Relaxed structures: amorphous Zn45In21Sn18W16 oxide

A learned potential made each cell by melting and quenching, and DFT then relaxed it at 0 K.

A cell of the glass, with its volume free (In8O61Sn7W6Zn17), relaxed in r2SCAN+rVV10:
99
Lattice="10.7845 0 0 0 10.7845 0 0 0 10.7845" pbc="T T T"
In 9.487 1.729 0.332
O 2.436 10.572 0.295
O 3.866 8.03 0.359
O 8.015 9.062 0.372
O 10.444 10.21 0.416
O 9.874 4.658 0.49
Zn 6.838 7.403 0.571
O 7.89 3.082 0.708
O 1.31 7.275 0.676
O 5.68 0.217 0.805
Zn 2.748 6.136 0.787
O 1.93 4.092 0.909
W 3.708 3.194 1.384
O 7.375 5.584 1.422
O 4.122 5.057 1.58
O 9.595 7.518 1.639
In 4.54 9.524 1.586
O 8.55 0.402 1.798
W 9.225 9.319 1.775
In 1.459 0.499 1.984
O 5.366 2.814 1.956
O 10.709 1.96 2.108
Zn 0.147 3.954 2.061
O 5.735 7.756 2.249
Zn 6.606 0.795 2.321
O 2.831 2.092 2.482
In 7.135 3.81 2.685
Zn 8.942 6.138 2.809
O 0.142 9.76 2.761
O 3.045 10.087 2.892
Zn 4.68 6.085 3.152
O 9.169 4.239 3.308
O 8.24 9.166 3.304
Zn 9.313 1.299 3.447
O 7.452 1.934 3.623
O 2.735 6.746 3.565
O 5.465 10.153 3.597
O 1.069 4.598 3.717
O 5.697 4.563 4.003
O 0.03 7.288 4.046
Sn 6.497 8.337 4.044
O 7.731 6.623 4.302
W 3.716 0.042 4.571
W 1.372 6.123 4.559
Sn 0.424 9.411 4.717
O 1.868 0.204 4.826
O 9.846 0.19 4.934
O 4.526 1.59 4.946
O 5.161 7.025 4.939
Zn 6.375 2.089 5.224
Zn 9.368 3.882 5.197
Sn 6.336 5.346 5.713
Zn 9.109 6.913 5.686
O 4.084 9.696 5.835
O 10.358 5.451 5.936
Zn 3.571 7.704 5.887
O 1.662 8.289 5.872
O 7.013 8.95 5.867
O 7.506 3.664 6.007
O 2.397 5.824 6.069
O 9.857 8.626 6.141
O 7.417 0.971 6.436
Sn 8.587 10.205 6.351
O 10.046 2.786 6.863
O 7.582 6.359 7.009
O 5.02 4.792 7.092
O 4.682 7.731 7.502
Zn 0.776 8.597 7.587
O 2.315 0.927 7.655
Zn 10.056 4.694 7.703
Sn 6.656 7.945 7.713
O 10.249 10.645 7.702
Sn 0.499 1.55 7.775
In 7.827 2.369 7.86
Zn 2.326 5.447 7.9
O 7.769 9.482 8.161
O 2.792 3.662 8.518
O 5.804 2.034 8.558
Sn 4.756 3.703 8.699
O 2.464 8.884 8.781
O 8.612 3.984 8.903
O 0.613 5.322 8.89
O 10.642 8.261 9.22
O 4.809 9.956 9.231
O 3.362 6.317 9.348
W 4.028 8.042 9.302
In 3.309 0.574 9.379
O 8.261 0.971 9.541
In 9.275 9.816 9.477
O 5.967 7.64 9.612
O 0.289 2.098 9.698
Zn 6.341 0.394 9.79
Zn 1.31 3.753 9.915
O 6.133 4.595 9.935
O 8.384 6.411 9.985
In 10.496 6.512 10.446
O 3.863 2.45 10.509
W 7.885 4.704 10.502
Zn 1.342 8.997 10.633

A cell of the glass, with its volume free (In8O61Sn7W6Zn17), relaxed in r2SCAN+rVV10:
99
Lattice="10.7536 0 0 0 10.7536 0 0 0 10.7536" pbc="T T T"
Zn 9.505 0.987 0.014
O 2.906 1.307 0.017
O 8.83 9.921 0.171
O 1.19 3.443 0.445
In 8.43 5.664 0.409
O 5.37 2.74 0.488
O 0.775 9.826 0.638
O 3.257 8.46 0.672
Sn 5.343 4.849 0.817
O 9.384 3.877 1.26
O 1.198 7.162 1.297
Zn 7.305 2.653 1.424
O 10.379 1.415 1.646
Sn 3.662 2.232 1.608
O 9.093 6.998 1.736
Zn 8.749 8.847 1.844
Zn 6.111 10.691 1.815
W 0.151 3.242 1.919
O 7.045 4.552 1.92
O 5.262 6.731 2.017
In 3.133 6.849 2.096
O 6.797 8.875 2.135
Zn 0.522 10.588 2.289
O 4.16 4.057 2.396
O 4.468 0.728 2.728
O 7.22 1.264 2.818
O 1.962 2.388 2.766
O 0.651 4.773 2.846
Zn 10.615 6.561 2.784
O 9.589 9.868 3.257
W 6.269 7.625 3.45
Zn 8.967 0.981 3.642
O 2.679 8.294 3.613
O 10.094 2.633 3.768
Zn 7.411 4.711 3.792
Zn 2.129 4.058 3.934
In 3.332 10.196 3.885
O 1.291 10.636 4.002
O 2.94 5.816 4.056
O 7.887 7.56 4.217
Zn 4.565 4.674 4.253
O 5.272 8.806 4.342
O 5.956 5.965 4.368
Zn 6.14 1.707 4.47
O 9.168 5.303 4.483
O 0.144 7.379 4.519
Zn 0.82 1.649 4.692
O 7.345 3.241 5.072
Sn 10.528 9.423 5.059
O 4.731 3.001 5.221
Zn 9.25 3.371 5.407
Sn 2.263 7.318 5.39
O 1.833 3.051 5.548
O 10.011 0.573 5.575
O 6.118 0.156 5.661
W 9.107 6.617 5.807
O 3.5 0.06 5.859
O 9.161 8.406 6.215
O 3.833 8.289 6.34
O 1.243 8.863 6.307
W 5.203 9.556 6.476
In 3.378 2.038 6.602
O 7.741 5.919 6.743
O 2.36 5.898 6.804
In 6.051 3.627 6.851
Zn 1.072 4.34 6.893
O 10.439 6.013 6.874
O 6.457 8.4 6.924
O 10.188 3.186 7.041
Zn 10.516 1.169 7.405
Zn 2.226 10.016 7.443
O 5.045 5.276 7.642
O 1.817 1.174 7.813
O 7.407 2.588 7.931
O 4.748 2.374 8.083
O 4.764 10.241 8.134
O 10.09 10.136 8.198
In 6.43 6.695 8.321
O 2.24 3.934 8.487
Sn 3.351 5.744 8.702
O 7.443 10.475 8.686
Zn 10.729 6.397 8.763
In 9.017 3.315 8.884
O 4.656 7.477 9.11
O 8.069 7.72 9.096
W 8.76 9.403 9.151
In 6.15 1.461 9.347
O 2.384 9.395 9.29
O 10.539 1.88 9.389
O 1.774 6.787 9.379
Sn 1.756 2.318 9.542
O 9.58 5.132 9.549
O 10.471 8.127 9.752
Sn 4.325 9.263 9.912
O 6.654 5.445 10.131
O 7.933 2.075 10.468
W 1.363 8.336 10.583
O 3.644 5.341 10.717
O 5.531 10.607 10.727

A cell of the glass, with its volume free (In8O61Sn7W6Zn17), relaxed in r2SCAN+rVV10:
99
Lattice="10.7275 0 0 0 10.7275 0 0 0 10.7275" pbc="T T T"
O 0.766 3.182 0.117
O 9.228 4.82 0.066
Sn 7.769 0.913 0.416
O 3.588 7.101 0.51
O 0.338 7.838 0.569
Zn 7.546 5.781 0.714
O 4.043 2.743 0.759
O 9.524 1.837 0.928
O 2.228 5.213 1.053
O 7.239 9.664 1.245
O 5.869 4.834 1.27
In 9.2 8.662 1.319
Zn 2.198 3.167 1.407
O 1.744 0.964 1.461
O 4.346 10.469 1.455
O 6.783 1.777 1.907
Zn 1.347 6.877 2.082
In 4.345 6.064 2.255
O 2.123 9.009 2.279
Zn 10.553 1.028 2.358
O 8.393 6.893 2.376
In 5.204 3.025 2.539
W 2.767 10.645 2.501
In 5.878 9.494 2.749
O 9.932 9.946 2.727
O 5.81 7.446 2.781
O 8.646 4.02 2.958
O 1.069 3.027 3.158
O 0.185 5.61 3.34
O 3.737 1.521 3.482
O 3.906 4.369 3.475
O 2.739 6.73 3.522
Zn 7.776 1.784 3.62
W 10.212 3.932 3.739
O 9.66 1.855 4.023
W 7.455 6.825 3.951
O 4.151 9.798 4.028
O 1.646 0.179 4.053
O 6.811 0.077 4.192
O 6.422 5.407 4.231
O 6.065 2.476 4.488
Zn 2.871 8.409 4.485
Zn 0.002 9.804 4.465
O 7.123 8.421 4.77
In 2.077 2.083 4.908
Sn 5.006 0.737 5.006
Zn 10.702 6.692 5.023
O 8.821 6.456 5.058
In 3.129 5.4 5.22
O 0.999 8.331 5.234
Zn 6.142 4.032 5.517
O 10.099 3.97 5.513
Sn 7.577 10.016 6.048
O 9.577 10.074 5.983
Zn 9.715 1.467 6.067
O 3.489 7.341 6.117
O 3.753 1.577 6.301
O 2.205 3.739 6.28
O 0.858 1.37 6.478
O 1.11 6.033 6.482
O 5.601 10.166 6.512
O 7.865 1.259 6.636
O 4.667 4.66 6.565
O 7.426 4.066 6.994
O 6.41 6.903 6.991
O 2.732 9.6 7.132
Zn 0.468 4.354 7.2
Sn 1.674 7.843 7.18
In 4.818 8.389 7.278
Sn 3.792 3.216 7.59
W 7.368 5.66 7.844
O 7.9 9.17 7.871
Sn 1.904 0.485 7.966
Zn 7.114 2.175 8.097
O 9.051 6.14 8.056
Zn 9.731 9.832 8.107
O 10.195 3.354 8.459
O 0.228 8.296 8.491
O 2.787 2.023 8.844
O 5.362 2.673 8.801
O 2.841 7.358 8.864
O 0.302 0.193 9.057
O 3.587 4.663 9.274
O 5.403 8.371 9.262
O 6.649 5.331 9.443
O 0.911 5.645 9.398
Zn 10.031 6.874 9.645
Sn 7.165 9.105 9.748
O 8.092 2.403 9.76
O 2.829 10.259 9.84
O 6.246 0.293 9.878
W 2.541 5.893 10.056
In 4.282 1.079 10.23
W 9.838 3.229 10.229
Zn 0.934 9.41 10.184
O 8.896 10.121 10.245
Zn 5.317 4.009 10.301
Zn 3.827 8.728 10.305
O 8.206 7.465 10.468

A cell of the glass, with its volume free (In8O61Sn7W6Zn17), relaxed in r2SCAN+rVV10:
99
Lattice="10.6888 0 0 0 10.6888 0 0 0 10.6888" pbc="T T T"
O 3.68 0.929 0.12
O 7.34 3.549 0.105
O 8.174 6.278 0.117
W 10.587 9.061 0.335
O 6.729 0.626 0.461
In 6.225 7.186 0.474
Zn 0.767 3.49 0.608
O 9.978 4.786 0.675
O 2.21 9.17 0.761
Zn 8.206 1.76 0.926
O 4.416 3.249 0.971
O 4.235 6.767 0.986
O 2.111 4.957 1.123
O 0.24 10.649 1.192
W 8.036 4.726 1.308
Zn 5.162 1.511 1.414
Zn 2.365 0.321 1.56
O 6.393 5.355 1.757
In 0.669 6.281 1.999
O 10.124 8.111 1.973
O 0.73 2.201 2.083
Zn 3.438 8.171 2.089
Zn 6.573 10.028 2.103
O 7.195 8.235 2.176
In 4.21 5.075 2.29
O 8.716 0.53 2.439
O 8.513 3.27 2.404
O 4.52 9.736 2.395
W 10.344 1.001 2.997
O 8.636 5.694 3.025
O 6.029 1.039 3.106
O 3.041 1.378 3.062
O 2.09 7.34 3.202
O 0.534 4.623 3.319
Sn 8.643 7.718 3.456
Zn 1.859 2.929 3.651
O 0.573 10.426 3.829
O 5.457 3.838 3.901
O 3.013 4.559 3.947
O 5.074 6.529 3.881
Sn 4.339 0.244 4.075
Zn 6.806 2.383 4.258
Sn 9.581 4.197 4.288
O 10.05 2.162 4.365
O 10.335 7.288 4.445
O 8.515 9.482 4.524
In 1.272 8.678 4.716
Sn 6.457 5.408 4.798
Zn 1.632 5.744 4.765
Zn 4.072 7.616 5.04
O 5.846 9.673 5.022
O 7.825 3.894 5.097
O 3.296 9.542 5.119
O 7.736 6.862 5.354
O 4.851 1.734 5.546
Sn 3.966 3.586 5.478
O 2.105 2.735 5.643
O 7.691 1.123 5.715
W 7.398 10.076 5.824
O 10.612 4.989 5.898
O 2.319 7.185 5.936
Zn 9.847 6.85 6.29
O 5.545 4.681 6.502
O 0.245 8.798 6.601
O 5.173 7.537 6.806
O 3.077 4.796 6.907
Zn 4.513 9.445 6.962
Zn 5.818 1.713 7.243
In 1.194 3.892 7.221
O 8.03 9.043 7.228
Zn 7.213 7.202 7.449
O 10.505 2.309 7.54
O 6.078 10.502 7.521
In 1.815 8.189 7.81
Sn 4.439 5.943 7.871
Zn 9.857 9.655 7.888
O 9.141 6.964 8.075
O 3.079 9.837 8.113
O 7.265 2.527 8.221
O 8.785 0.475 8.498
O 4.434 2.161 8.55
W 9.131 2.336 8.651
O 8.982 4.24 8.706
O 0.964 5.292 8.797
Zn 6.946 4.331 8.901
O 6.236 6.088 8.872
O 3.227 7.192 8.969
O 0.523 9.293 9.28
In 7.105 10.222 9.396
O 3.967 4.587 9.469
Sn 9.895 5.891 9.557
O 1.864 2.785 9.782
W 3.642 2.835 9.979
In 3.698 9.541 10.029
O 5.691 8.871 10.062
Zn 2.466 5.944 10.216
O 9.711 2.172 10.352
O 8.889 9.275 10.518
O 0.466 7.166 10.647

A cell of the glass, with its volume free (In8O62Sn7W6Zn18), relaxed in r2SCAN+rVV10:
101
Lattice="10.8263 0 0 0 10.8263 0 0 0 10.8263" pbc="T T T"
O 1.65 8.488 0.044
In 3.597 9.293 0.352
O 7.664 2.267 0.513
O 10.005 7.503 0.635
O 7.026 7.859 0.626
In 10.046 9.566 0.564
O 1.955 3.035 0.688
O 7.426 5.238 0.736
O 10.284 1.621 0.868
Sn 5.625 6.309 0.914
O 2.436 0.191 1.036
O 10.709 4.842 1.029
Sn 1.036 6.699 1.012
Zn 3.396 4.184 1.13
O 5.401 10.148 1.053
O 8.182 10.525 1.314
O 2.96 6.088 1.519
Sn 0.415 3.051 2.033
Zn 8.891 5.051 1.954
W 8.274 1.463 2.192
Sn 6.687 9.084 2.22
O 0.354 9.881 2.233
O 5.069 4.736 2.314
O 3.156 9.093 2.485
O 5.319 7.421 2.635
O 9.203 3.139 2.706
W 2.034 10.597 2.883
O 6.725 1.642 3.019
O 1.205 7.148 3.047
O 1.127 1.45 3.16
Sn 3.286 7.216 3.217
O 8.298 8.626 3.4
O 9.171 0.648 3.532
O 1.439 3.948 3.525
O 9.595 5.626 3.692
O 3.428 0.634 3.856
Zn 10.127 9.833 3.885
O 6.039 9.912 4.013
W 5.254 4.461 4.119
O 7.027 4.573 4.11
O 4.485 2.852 4.169
Zn 0.694 5.591 4.15
O 3.641 5.515 4.282
O 1.431 9.884 4.461
Zn 8.806 4.06 4.588
Zn 9.056 7.234 4.561
In 5.392 0.956 4.708
In 2.359 2.384 4.688
Zn 7.751 9.611 5.091
O 3.448 7.902 5.175
O 10.048 8.743 5.48
Zn 5.075 8.837 5.476
O 9.572 3.022 5.885
O 1.217 6.3 5.899
O 6.814 7.991 5.937
O 5.176 4.84 6.019
In 1.421 8.465 5.964
O 6.391 2.277 6.106
O 1.405 3.191 6.339
O 8.708 6.202 6.325
In 3.258 5.875 6.435
O 3.668 1.776 6.491
O 8.316 10.772 6.455
O 5.265 10.466 6.564
O 0.12 0.822 7.026
O 2.582 9.973 7.057
W 10.754 2.602 7.203
Zn 10.558 6.258 7.238
Sn 5.054 3.311 7.446
W 7.566 7.181 7.477
Sn 7.232 1.164 7.581
W 3.756 0.302 7.732
In 9.855 9.899 7.658
O 0.262 8.139 7.795
O 3.48 4.41 7.993
O 10.409 4.516 8.002
O 3.138 7.258 7.997
O 5.952 6.71 8.116
O 8.868 2.28 8.237
Zn 8.459 4.269 8.231
O 8.192 8.645 8.249
O 5.338 1.51 8.471
O 6.637 3.825 8.568
Zn 4.768 8.082 8.664
O 8.465 6.141 8.861
O 2.785 1.021 9.041
O 0.492 2.56 9.08
Zn 1.592 7.777 9.092
O 4.533 9.903 9.155
O 7.671 0.194 9.27
Zn 3.518 5.694 9.496
O 10.462 10.614 9.669
Zn 0.55 4.317 9.834
Zn 9.056 1.448 10.037
O 1.553 5.919 9.969
Zn 6.199 10.645 10.271
In 1.263 1.189 10.435
Zn 6.577 3.667 10.521
O 4.418 7.398 10.507
Zn 8.434 6.786 10.64
O 4.836 4.692 10.651

A cell of the glass, with its volume free (In8O62Sn6W7Zn17), relaxed in r2SCAN+rVV10:
100
Lattice="10.9369 0 0 0 10.9369 0 0 0 10.9369" pbc="T T T"
O 3.346 0.05 0.052
O 2.746 3.026 0.24
Zn 1.925 1.248 0.38
O 9.945 8.425 0.489
O 8.823 5.918 0.558
O 7.033 8.276 0.556
O 0.417 0.069 0.651
O 8.037 2.504 0.724
O 10.661 3.722 1.017
O 4.828 5.109 1.042
In 5.292 7.089 0.971
O 5.957 0.203 1.274
Zn 8.588 4.172 1.412
In 6.136 2.177 1.847
In 3.293 4.134 1.893
In 8.512 7.74 1.982
O 1.573 1.839 2.443
O 4.104 8.197 2.418
W 0.241 3.031 2.619
O 6.874 6.456 2.719
O 4.346 2.628 2.844
O 9.69 2.08 2.927
O 7.095 3.673 2.906
O 1.443 4.627 2.857
Zn 5.68 10.22 2.853
O 9.229 4.956 3.25
O 10.099 7.73 3.293
O 7.437 9.302 3.289
O 1.467 9.756 3.388
Zn 3.204 1.359 3.645
W 3 8.856 3.686
O 3.946 10.492 3.73
W 7.347 5.179 3.927
In 0.038 5.952 3.866
O 1.911 7.262 4.016
O 6.648 0.706 4.194
O 9.424 10.862 4.438
O 0.116 3.389 4.553
In 10.686 9.2 4.608
O 5.797 5.026 4.862
W 7.683 10.216 4.914
In 9.421 2.02 5.03
O 8.126 6.302 5.194
O 2.561 2.046 5.351
O 3.55 8.506 5.458
O 7.9 3.337 5.572
Zn 1.601 3.907 5.685
O 3.044 5.275 5.742
Zn 6.383 1.924 5.819
O 8.836 8.88 5.81
O 6.377 9.076 5.772
O 0.427 5.858 5.957
Sn 2.099 7.066 6.083
O 0.815 8.641 6.277
O 4.645 0.431 6.479
O 7.735 0.495 6.455
O 4.873 2.893 6.489
O 10.707 1.399 6.617
Sn 4.766 4.83 6.597
Sn 7.466 7.547 6.678
Zn 4.732 9.469 6.774
W 3.27 1.476 6.97
O 5.53 6.653 7.074
Zn 8.069 4.205 7.29
O 2.141 0.187 7.435
O 1.702 3.169 7.516
Zn 10.293 6.032 7.529
O 8.304 6.07 7.765
Zn 0.844 9.71 7.846
O 10.107 4.001 7.866
O 2.586 7.1 7.985
W 10.685 2.32 8.163
Zn 8.145 10.484 8.163
O 7.609 8.6 8.412
O 4.105 4.886 8.644
O 4.493 9.075 8.592
O 3.66 2.074 8.703
O 10.105 10.255 8.685
O 9.082 1.764 8.795
O 6.976 3.723 8.757
Sn 4.477 7.086 8.838
O 6.566 0.39 9.318
Sn 2.49 3.722 9.349
O 10.328 6.763 9.279
O 0.817 2.073 9.595
Zn 1.368 7.149 9.567
O 1.172 9.091 9.73
In 8.159 7.046 9.771
Sn 7.386 2.139 9.86
O 6.085 6.378 9.904
Zn 4.688 0.978 10.107
Zn 5.561 4.47 10.115
O 1.459 5.26 10.067
Zn 3.126 9.374 10.133
O 3.595 7.509 10.616
W 10.374 9.953 10.572
O 5.552 2.616 10.749
Zn 10.585 5.367 10.726
O 8.769 10.728 10.818
Zn 6.914 10.107 10.904
